Relaxed structures: I41/amd Mo2N(101) on C2/m GaTe(20-1)

5 cells of Mo2N(101) on 2 of GaTe(20-1), with [13-1] along [010]; the film is strained by +4.4% and −3.4% in the plane and +0.1% along its normal. The learned potential PET-MAD placed the film on the substrate, for up to three pairs of terminations. DFT then relaxed up to 6 Å on each side of the interface, with the rest of the substrate held and the rest of the film rigid, and the same atoms of each slab alone.

The strained slab of I41/amd Mo2N(101) alone (80 Mo and 40 N atoms), relaxed in r2SCAN+rVV10:
120
Lattice="-8.1425 0 0 2.0356 -11.8419 0 0 0 26.88" pbc="T T F"
N -0.326 -10.874 6.569
N -3.991 -8.505 6.568
N 0.489 -6.137 6.57
N -3.177 -3.769 6.568
N -6.839 -1.401 6.569
Mo -2.248 -9.669 6.74
Mo -5.909 -7.303 6.74
Mo -1.433 -4.933 6.74
Mo -5.095 -2.565 6.74
Mo -0.617 -0.197 6.74
N -5.603 -10.578 7.454
N -1.125 -8.209 7.454
N -4.789 -5.841 7.454
N -0.311 -3.473 7.454
N -3.975 -1.104 7.454
Mo -3.72 -11.801 7.568
Mo 0.758 -9.432 7.568
Mo -2.906 -7.064 7.567
Mo -6.57 -4.696 7.568
Mo -2.092 -2.328 7.567
Mo -0.836 -11.598 8.424
Mo -4.501 -9.23 8.424
Mo -0.022 -6.862 8.424
Mo -3.687 -4.493 8.424
Mo -7.35 -2.125 8.424
Mo 1.819 -11.529 9.289
Mo -1.845 -9.16 9.288
Mo -5.51 -6.792 9.289
Mo -1.031 -4.424 9.288
Mo -4.695 -2.055 9.289
Mo -3.461 -11.337 10.198
Mo 1.017 -8.969 10.198
Mo -2.647 -6.6 10.198
Mo -6.311 -4.232 10.198
Mo -1.833 -1.864 10.198
N -5.256 -10.074 10.3
N -0.778 -7.706 10.3
N -4.442 -5.337 10.3
N 0.036 -2.969 10.3
N -3.628 -0.601 10.3
Mo -0.376 -11.036 11.233
N -2.295 -9.938 11.232
Mo -4.04 -8.668 11.233
N -5.96 -7.57 11.232
Mo 0.438 -6.3 11.232
N -1.481 -5.201 11.232
Mo -3.225 -3.931 11.232
N -5.145 -2.833 11.232
Mo -6.89 -1.563 11.232
N -0.667 -0.465 11.232
Mo -5.598 -10.875 12.206
Mo -1.119 -8.507 12.206
Mo -4.784 -6.138 12.206
Mo -0.305 -3.77 12.206
Mo -3.969 -1.401 12.206
Mo -3.06 -10.794 13.001
Mo 1.419 -8.425 13.001
Mo -2.245 -6.057 13.001
Mo -5.91 -3.689 13.001
Mo -1.431 -1.32 13.001
N 1.726 -11.709 14
Mo -0.122 -10.577 13.959
N -1.938 -9.341 14
Mo -3.786 -8.209 13.959
N -5.602 -6.973 14
Mo 0.693 -5.84 13.959
N -1.124 -4.604 14
Mo -2.971 -3.472 13.959
N -4.788 -2.236 14
Mo -6.636 -1.104 13.959
N -3.422 -11.555 14.963
Mo -5.235 -10.316 14.997
N 1.056 -9.187 14.963
Mo -0.756 -7.948 14.997
N -2.608 -6.819 14.963
Mo -4.42 -5.579 14.997
N -6.272 -4.45 14.963
Mo 0.058 -3.211 14.997
N -1.794 -2.082 14.963
Mo -3.606 -0.842 14.997
Mo -2.27 -10.088 15.968
Mo -5.934 -7.72 15.968
Mo -1.456 -5.351 15.968
Mo -5.12 -2.983 15.968
Mo -0.641 -0.614 15.968
Mo 0.337 -10.045 16.71
Mo -3.327 -7.677 16.71
Mo -6.991 -5.309 16.71
Mo -2.513 -2.94 16.71
Mo -6.177 -0.572 16.71
N -3.046 -10.971 17.709
Mo -4.902 -9.854 17.654
N 1.432 -8.602 17.709
Mo -0.423 -7.486 17.654
N -2.232 -6.234 17.709
Mo -4.087 -5.117 17.654
N -5.896 -3.866 17.709
Mo 0.391 -2.749 17.654
N -1.418 -1.497 17.709
Mo -3.273 -0.38 17.654
Mo -1.834 -9.577 18.72
Mo -5.499 -7.208 18.72
Mo -1.02 -4.84 18.72
Mo -4.684 -2.472 18.72
Mo -0.206 -0.103 18.72
N -0.269 -11.082 19.133
N -3.933 -8.714 19.133
N 0.545 -6.346 19.133
N -3.119 -3.977 19.133
N -6.783 -1.609 19.133
Mo 0.872 -9.485 19.384
Mo -2.792 -7.117 19.384
Mo -6.457 -4.748 19.384
Mo -1.978 -2.38 19.384
Mo -5.642 -0.012 19.384
Mo -4.9 -9.888 20.345
Mo -0.422 -7.519 20.345
Mo -4.086 -5.151 20.345
Mo 0.392 -2.783 20.345
Mo -3.272 -0.414 20.345
